Relaxed surfaces of NbW9 (P2/m)

Miller indices refer to the conventional cell with roughly a = 2.8 Å, b = 4.5 Å, c = 13.0 Å, beta = 94.0°. A slab's termination, or an adsorbate's site, needn't be the most stable one. Unless it was free, the lattice is the bulk crystal's, which may come from another functional.

A (001) slab (1 Nb and 9 W atoms), relaxed in r2SCAN with the first 4 atoms held:
10
Lattice="2.7529 0 0 0 4.4965 0 0 0 26.4364" pbc="T T F"
W 1.833 0 11.263
W 0.915 2.248 12.554
W 2.749 0 13.845
W 1.828 2.248 15.13
W 1.914 2.248 7.567
W 0.937 0 8.659
W 2.73 2.248 9.967
W 0.911 0 16.431
W 2.744 2.248 17.698
Nb 1.728 0 18.942

A (001) slab (2 Nb and 18 W atoms), relaxed in r2SCAN:
20
Lattice="2.7529 0 0 0 8.993 0 0 0 27.7647" pbc="T T F"
Nb 0.085 0 7.545
W 1.887 2.248 8.824
W 1.887 6.745 8.824
W 0.869 4.497 9.941
W 0.946 0 10.028
W 2.736 2.262 11.3
W 2.736 6.731 11.3
W 1.831 0 12.606
W 1.818 4.497 12.574
W 0.915 2.248 13.882
W 0.915 6.745 13.882
W 0.012 0 15.19
W 2.752 4.497 15.159
W 1.846 2.235 16.465
W 1.846 6.758 16.465
W 0.884 4.497 17.737
W 0.96 0 17.824
W 2.696 2.249 18.941
W 2.696 6.744 18.941
Nb 1.745 4.497 20.22

A (010) slab (3 Nb and 27 W atoms), relaxed in r2SCAN with the first 10 atoms held:
30
Lattice="2.7529 0 0 0.9231 12.9847 0 0 0 26.0213" pbc="T T F"
W 0.917 1.328 11.887
W 2.751 3.916 11.887
W 1.838 6.492 11.887
W 0.925 9.068 11.887
W 2.759 11.656 11.887
Nb 0 0 14.135
W 1.824 2.631 14.135
W 0.92 5.201 14.135
W 2.756 7.784 14.135
W 1.852 10.354 14.135
W 0.919 1.323 7.446
W 2.757 11.661 7.446
W 2.754 3.903 7.468
W 1.838 6.492 7.485
W 0.922 9.081 7.468
Nb 0 0 9.625
W 1.829 2.626 9.628
W 0.923 5.197 9.634
W 2.753 7.787 9.634
W 1.847 10.359 9.628
W 0.931 1.314 16.412
W 2.757 3.912 16.379
W 1.838 6.492 16.378
W 0.919 9.073 16.379
W 2.745 11.671 16.412
W 1.848 2.653 18.536
W 0.928 5.208 18.535
W 2.748 7.776 18.535
W 1.828 10.331 18.536
Nb 0 0 18.688

A (103) slab (5 Nb and 45 W atoms), relaxed in r2SCAN:
50
Lattice="4.4965 0 0 0 15.9031 0 0 0 23.8307" pbc="T T F"
Nb 0 11.153 7.313
W 2.248 0.03 7.516
W 0 1.606 7.523
W 2.248 3.181 7.532
W 0 4.758 7.517
W 2.248 6.326 7.496
W 0 7.903 7.473
W 2.248 9.474 7.487
W 2.248 12.796 7.504
W 0 14.344 7.512
Nb 0 9.552 9.644
W 2.248 11.16 9.63
W 0 0.014 9.676
W 2.248 1.596 9.69
W 0 3.18 9.69
W 2.248 4.757 9.68
W 0 6.341 9.652
W 2.248 7.929 9.651
W 0 12.741 9.658
W 2.248 14.332 9.665
W 2.248 0.005 11.915
W 0 1.59 11.929
W 2.248 3.171 11.93
W 0 4.756 11.925
W 2.248 6.338 11.916
Nb 0 7.956 11.915
W 2.248 9.574 11.914
W 0 11.156 11.905
W 2.248 12.741 11.901
W 0 14.322 11.902
W 0 12.732 14.14
W 2.248 14.317 14.14
W 2.248 1.58 14.166
W 0 3.171 14.173
W 2.248 4.752 14.2
Nb 0 6.36 14.187
W 2.248 7.983 14.179
W 0 9.571 14.179
W 2.248 11.155 14.15
W 0 15.898 14.154
W 0 1.568 16.318
W 2.248 3.116 16.326
W 2.248 6.438 16.343
W 2.248 9.586 16.335
W 0 11.154 16.314
W 2.248 12.731 16.299
W 0 14.306 16.307
W 2.248 15.882 16.315
W 0 8.009 16.357
Nb 0 4.759 16.518

A (11-2) slab (5 Nb and 45 W atoms), relaxed in r2SCAN:
50
Lattice="5.2723 0 0 -2.3928 13.5601 0 0 0 23.7882" pbc="T T F"
Nb 3.839 0.671 7.302
W 0.963 2.055 7.467
W 3.339 3.434 7.483
W 0.472 4.759 7.475
W 2.873 6.106 7.493
W 0.003 7.458 7.495
W 2.406 8.811 7.496
W -0.467 10.158 7.483
W 1.937 11.483 7.483
W -0.984 12.858 7.477
Nb 2.399 1.348 9.633
W 4.782 2.72 9.624
W 1.902 4.095 9.648
W 4.31 5.437 9.648
W -1.904 10.832 9.648
W 0.503 12.184 9.63
W 2.881 13.535 9.637
W 1.437 6.782 9.65
W -1.434 8.135 9.652
W 0.964 9.489 9.651
W 3.833 0.65 11.898
Nb 0.96 2.03 11.894
W 3.36 3.41 11.89
W 0.475 4.77 11.898
W 2.878 6.114 11.897
W 0.002 7.456 11.897
W 2.4 8.81 11.894
W -0.475 10.164 11.891
W 1.922 11.506 11.891
W -0.947 12.85 11.89
W 1.431 6.788 14.14
W 3.836 8.131 14.137
W 0.961 9.485 14.136
W -1.909 10.838 14.138
W 0.49 12.184 14.14
W -2.375 13.526 14.14
W 2.41 1.34 14.165
Nb -0.479 2.712 14.156
W 1.919 4.086 14.151
W 4.297 5.436 14.158
W 3.853 0.626 16.305
W 0.957 2.005 16.321
W 0.511 4.763 16.311
W 2.863 6.137 16.305
W -0.006 7.463 16.305
W 2.393 8.809 16.292
W -0.476 10.163 16.293
W 1.927 11.514 16.295
W -0.945 12.862 16.313
Nb 3.354 3.389 16.486

A (015) slab (5 Nb and 45 W atoms), relaxed in r2SCAN:
50
Lattice="2.7529 0 0 0.9231 25.9628 0 0 0 23.8339" pbc="T T F"
Nb 2.758 15.555 7.327
W 1.794 20.831 7.447
W 2.75 0.022 7.521
W 0.925 2.613 7.546
W 2.753 7.763 7.539
W 0.937 10.329 7.522
W 1.864 12.893 7.503
W 0.883 18.213 7.451
W 2.741 23.403 7.469
W 1.835 5.194 7.554
W 0.94 14.259 9.623
W 1.816 16.843 9.613
Nb 2.74 19.472 9.637
W 0.908 22.093 9.626
W 1.818 24.691 9.649
W 1.831 1.32 9.69
W 2.756 3.903 9.715
W 0.922 6.483 9.714
W 1.837 9.067 9.693
W 2.76 11.656 9.665
W 2.747 0.017 11.916
W 0.91 2.621 11.942
W 0.915 10.381 11.917
W 1.832 12.977 11.881
W 2.749 15.558 11.87
W 0.92 18.142 11.892
W 1.835 20.745 11.918
Nb 2.753 23.363 11.917
W 1.834 5.204 11.963
W 2.751 7.785 11.953
W 2.745 11.695 14.141
W 0.908 14.28 14.12
W 1.826 16.86 14.119
W 2.752 19.442 14.144
Nb 1.843 1.29 14.197
W 2.767 3.919 14.221
W 0.89 6.504 14.211
W 1.823 9.107 14.168
W 0.935 22.034 14.184
W 1.845 24.632 14.207
W 2.719 7.869 16.331
W 0.893 10.433 16.312
W 1.829 12.999 16.294
W 2.748 15.569 16.28
W 0.905 18.149 16.288
W 1.833 20.74 16.313
W 0.947 2.55 16.383
W 2.764 23.323 16.365
W 0.959 25.894 16.387
Nb 1.825 5.207 16.507

A (011) slab (3 Nb and 27 W atoms), relaxed in r2SCAN with the first 10 atoms held:
30
Lattice="2.7529 0 0 0.9231 13.7412 0 0 0 26.6839" pbc="T T F"
Nb 2.753 1.471 11.639
W 1.838 8.342 11.639
W 2.751 5.908 12.482
W 1.852 12.727 12.5
W 0.917 3.462 13.329
W 2.756 10.298 13.341
W 1.836 0.952 14.198
W 0.92 7.857 14.186
W 1.824 5.429 15.027
W 0.925 12.248 15.045
Nb 3.582 13.705 7.48
W 1.762 6.822 7.589
W 2.692 4.426 8.316
W 1.811 11.248 8.354
W 0.952 2.001 9.04
W 2.769 8.836 9.064
W 0.922 6.388 9.942
W 2.74 13.232 9.927
W 1.834 3.949 10.767
W 0.939 10.773 10.79
Nb 2.751 2.957 15.908
W 1.824 9.817 15.896
W 0.927 0.462 16.748
W 2.754 7.361 16.733
W 0.897 4.911 17.647
W 2.736 11.759 17.629
W 0.975 9.327 18.333
W 1.902 2.448 18.383
W 0.081 0.044 19.097
W 1.91 6.935 19.092

A (013) slab (4 Nb and 36 W atoms), relaxed in r2SCAN:
40
Lattice="2.7529 0 0 0.9231 18.7235 0 0 0 27.8467" pbc="T T F"
W 3.583 17.72 7.621
W 0.879 1.434 8.13
W 1.881 3.869 8.708
W 0.84 13.397 8.805
Nb 2.781 6.443 9.169
W 1.816 15.842 9.268
W 0.892 8.992 9.913
W 2.757 18.357 9.923
W 1.831 11.513 10.431
W 2.751 2.144 10.521
W 0.941 4.678 11.109
W 2.775 14.042 11.124
W 1.821 7.184 11.702
W 0.928 16.55 11.769
Nb 2.763 9.723 12.34
W 0.91 0.352 12.415
W 1.829 2.878 12.988
W 0.921 12.256 12.963
W 2.768 5.391 13.589
W 1.82 14.782 13.635
W 0.933 7.895 14.211
W 2.737 17.286 14.257
W 2.753 1.075 14.858
W 1.831 10.421 14.884
W 0.919 3.601 15.431
Nb 2.743 12.953 15.507
W 1.825 6.127 16.077
W 0.932 15.493 16.144
W 2.731 8.635 16.723
W 1.812 17.999 16.738
W 1.832 1.809 17.326
W 0.922 11.164 17.415
W 2.749 4.32 17.924
W 1.861 13.685 17.933
W 0.937 6.835 18.579
Nb 2.724 16.234 18.677
W 1.913 9.28 19.042
W 2.702 0.084 19.139
W 0.951 2.519 19.716
W 1.923 4.957 20.226

A (102) slab (10 Nb and 90 W atoms), relaxed in r2SCAN:
100
Lattice="4.4965 0 0 0 28.9782 0 0 0 27.1153" pbc="T T F"
Nb 0 28.841 7.517
W 2.248 12.664 7.818
W 2.248 27.254 7.779
W 0 11.173 7.956
W 0 25.744 8.007
W 2.248 9.661 8.221
W 2.248 24.199 8.241
W 0 8.151 8.457
W 0 22.685 8.507
W 2.248 6.619 8.717
W 2.248 21.157 8.742
W 0 5.075 8.959
W 0 19.615 8.983
W 2.248 3.522 9.187
W 2.248 18.051 9.2
W 0 1.953 9.392
W 0 16.481 9.413
W 2.248 0.393 9.54
W 2.248 14.923 9.549
Nb 0 13.345 9.655
Nb 0 27.751 9.871
W 2.248 11.648 10.067
W 2.248 26.146 10.123
W 0 10.084 10.32
W 0 24.568 10.379
W 2.248 8.504 10.602
W 2.248 23.023 10.648
W 0 6.963 10.859
W 0 21.467 10.899
W 2.248 5.396 11.101
W 2.248 19.914 11.126
W 0 3.847 11.336
W 0 18.35 11.337
W 2.248 16.793 11.546
W 2.248 2.296 11.558
W 0 0.737 11.83
W 0 15.233 11.767
W 2.248 13.669 11.995
W 2.248 28.152 12.086
Nb 0 12.061 12.263
Nb 0 26.544 12.346
W 2.248 10.445 12.57
W 2.248 24.945 12.627
W 0 8.879 12.815
W 0 23.38 12.87
W 2.248 7.311 13.081
W 2.248 21.813 13.122
W 0 5.753 13.327
W 0 20.252 13.347
W 2.248 4.191 13.558
W 2.248 18.68 13.558
W 0 2.629 13.788
W 0 17.108 13.768
W 2.248 1.071 14.035
W 2.248 15.547 13.994
W 0 13.98 14.245
W 0 28.481 14.301
W 2.248 12.415 14.489
W 2.248 26.915 14.546
Nb 0 10.815 14.769
Nb 0 25.298 14.853
W 2.248 9.208 15.029
W 2.248 23.691 15.121
W 0 7.644 15.286
W 0 22.127 15.348
W 2.248 6.086 15.557
W 2.248 20.566 15.569
W 0 4.534 15.779
W 0 19.01 15.778
W 2.248 2.986 16.014
W 2.248 17.446 15.99
W 0 15.893 16.216
W 0 1.419 16.256
W 2.248 14.337 16.468
W 2.248 28.856 16.513
W 0 12.792 16.736
W 0 27.276 16.795
W 2.248 11.214 16.992
W 2.248 25.711 17.048
Nb 0 9.609 17.245
Nb 0 24.015 17.46
W 2.248 7.989 17.575
W 2.248 22.437 17.566
W 0 6.429 17.723
W 0 20.879 17.702
W 2.248 4.86 17.928
W 2.248 19.309 17.916
W 0 17.745 18.132
W 0 3.307 18.157
W 2.248 1.763 18.398
W 2.248 16.203 18.373
W 0 14.675 18.609
W 0 0.23 18.659
W 2.248 13.161 18.875
W 2.248 27.699 18.895
W 0 11.616 19.108
W 0 26.187 19.159
W 2.248 10.106 19.336
W 2.248 24.696 19.298
Nb 0 8.518 19.599

A (012) slab (6 Nb and 54 W atoms), relaxed in r2SCAN:
60
Lattice="2.7529 0 0 -0.9066 31.5897 0 0 0 25.8695" pbc="T T F"
Nb 1.782 31.583 7.5
W 0.842 11.328 7.975
W 1.776 27.113 7.952
W 0.839 6.87 8.325
W 1.775 22.658 8.305
W 0.86 2.363 8.581
W 1.773 18.162 8.623
W -0.001 29.427 8.9
W 1.781 13.645 8.971
W -0.006 24.977 9.237
W 1.807 9.182 9.254
W 1.834 4.713 9.566
W -0.01 20.504 9.563
W 0.043 15.984 9.911
W 1.828 0.199 9.978
W 0.013 11.524 10.364
W 0.956 27.312 10.356
W 0.018 7.048 10.722
W 0.957 22.847 10.706
Nb 0.003 2.564 11.083
Nb 0.947 18.345 11.056
W 0.947 13.866 11.44
W 1.862 29.652 11.457
W 0.934 9.388 11.827
W 1.864 25.185 11.817
W 0.921 4.938 12.183
W 1.863 20.725 12.165
W 1.873 16.189 12.54
W 0.924 0.402 12.575
W 1.838 11.738 12.935
W 0.008 27.532 12.935
W 1.803 7.286 13.329
W -0.001 23.074 13.295
W 1.813 2.75 13.705
W 0.002 18.537 13.686
W -0.011 14.087 14.043
W 0.905 29.88 14.052
W -0.024 9.609 14.429
W 0.908 25.413 14.412
Nb -0.024 5.131 14.814
Nb 0.92 20.911 14.787
W 0.905 16.427 15.148
W 2.719 0.629 15.164
W 0.91 11.952 15.506
W 1.813 27.753 15.514
W 1.848 23.276 15.892
W 0.88 7.492 15.959
W 0.933 2.971 16.306
W 1.842 18.762 16.304
W 1.869 14.294 16.615
W 0.022 30.088 16.632
W 1.895 9.83 16.899
W 0.017 25.638 16.97
W 1.903 5.314 17.246
W 0.063 21.112 17.288
W 0.084 16.606 17.544
W 1.901 0.817 17.564
W 0.081 12.147 17.895
W 0.994 27.952 17.918
Nb 0.988 23.482 18.37

A (10-2) slab (4 Nb and 36 W atoms), relaxed in r2SCAN with the first 20 atoms held:
40
Lattice="4.4965 0 0 0 13.7696 0 0 0 23.877" pbc="T T F"
Nb 0 0 9.988
W 0 2.79 9.989
W 0 5.515 9.986
W 0 8.255 9.99
W 0 10.98 9.987
W 2.248 1.864 11.277
W 2.248 4.61 11.282
W 2.248 7.343 11.286
W 2.248 10.076 11.29
W 2.248 12.822 11.295
Nb 0 0.916 12.584
W 0 3.706 12.585
W 0 6.431 12.582
W 0 9.171 12.586
W 0 11.896 12.583
W 2.248 2.78 13.873
W 2.248 5.526 13.878
W 2.248 8.259 13.882
W 2.248 10.992 13.886
W 2.248 13.738 13.891
Nb 0 12.931 7.437
W 0 1.989 7.597
W 0 4.72 7.582
W 0 7.447 7.585
W 0 10.161 7.581
W 2.248 0.972 8.697
W 2.248 3.729 8.684
W 2.248 6.466 8.683
W 2.248 9.202 8.69
W 2.248 11.941 8.703
Nb 0 1.799 15.239
W 0 4.59 15.176
W 0 7.303 15.186
W 0 10.042 15.181
W 0 12.773 15.174
W 2.248 0.754 16.308
W 2.248 3.603 16.28
W 2.248 6.331 16.29
W 2.248 9.058 16.287
W 2.248 11.804 16.29

A (101) slab (4 Nb and 36 W atoms), relaxed in r2SCAN:
40
Lattice="4.4965 0 0 0 13.495 0 0 0 24.863" pbc="T T F"
W 0 1.422 7.648
W 2.248 8.133 7.658
W 2.248 0.019 8.046
W 0 6.708 8.104
Nb 0 11.954 8.352
W 2.248 5.224 8.593
W 0 3.763 9.034
W 2.248 10.444 9.029
W 2.248 2.289 9.434
W 0 8.98 9.466
W 0 0.762 10.046
W 2.248 7.482 10.072
W 2.248 12.765 10.531
W 0 6.008 10.598
W 2.248 4.517 11.114
Nb 0 11.26 11.073
W 0 3.017 11.605
W 2.248 9.735 11.628
W 2.248 1.515 12.123
W 0 8.231 12.157
W 0 0.014 12.706
W 2.248 6.731 12.74
W 2.248 12.006 13.235
W 0 5.229 13.258
W 2.248 3.729 13.749
Nb 0 10.481 13.79
W 0 2.238 14.265
W 2.248 8.976 14.332
W 2.248 0.764 14.791
W 0 7.484 14.817
W 2.248 5.957 15.429
W 0 12.761 15.397
W 0 4.483 15.829
W 2.248 11.297 15.834
W 2.248 3.022 16.27
Nb 0 9.787 16.511
W 0 1.538 16.759
W 2.248 8.227 16.817
W 2.248 0.112 17.205
W 0 6.824 17.215

A (010) slab (6 Nb and 54 W atoms), relaxed in r2SCAN:
60
Lattice="2.7529 0 0 -0.9066 25.9694 0 0 0 28.2695" pbc="T T F"
Nb 0.1 0.118 7.467
W 1.87 2.708 7.516
W 0.933 5.219 7.507
W -0.044 7.735 7.531
W 1.759 10.228 7.577
W 0.932 1.319 9.636
W 0.023 11.714 9.582
W 0.899 24.605 9.596
W 0.004 3.915 9.682
W 1.833 6.495 9.693
W 0.924 9.084 9.678
W 1.845 14.319 9.666
W 0.928 16.895 9.687
W -0.002 19.456 9.705
W 1.84 22.044 9.685
W 1.835 2.624 11.922
W 0.92 5.197 11.939
W -0.011 7.787 11.945
W 1.855 10.371 11.892
Nb 0.939 12.986 11.852
W 0.004 15.604 11.853
W 1.845 18.177 11.858
W 0.918 20.771 11.857
W -0.002 23.338 11.852
Nb 1.844 25.956 11.874
W 0.925 1.314 14.145
W 0.004 11.66 14.137
W 1.848 14.299 14.124
W 0.925 16.89 14.111
W 0.006 19.477 14.105
W 1.837 22.063 14.109
W 0.927 24.644 14.132
W 0.002 3.906 14.158
W 1.836 6.492 14.164
W 0.914 9.078 14.161
W 0.005 15.608 16.347
W 1.844 18.182 16.33
W 0.912 20.771 16.325
Nb 0.016 0.001 16.418
W 1.834 2.619 16.416
W 0.921 5.193 16.412
W -0.006 7.786 16.413
W 1.827 10.353 16.417
Nb 0.921 12.971 16.395
W 0.025 23.355 16.377
W 0.922 1.335 18.603
W 0.005 3.91 18.582
W 1.828 6.472 18.565
W 0.917 9.06 18.585
W 1.855 14.304 18.634
W 0.928 16.9 18.588
W 0.003 19.48 18.576
W 1.847 22.069 18.591
W -0.024 11.62 18.673
W 0.946 24.698 18.688
W 0.879 20.719 20.738
W -0.07 23.212 20.693
Nb 1.023 13.103 20.803
W 0.04 15.692 20.754
W 1.857 18.204 20.763
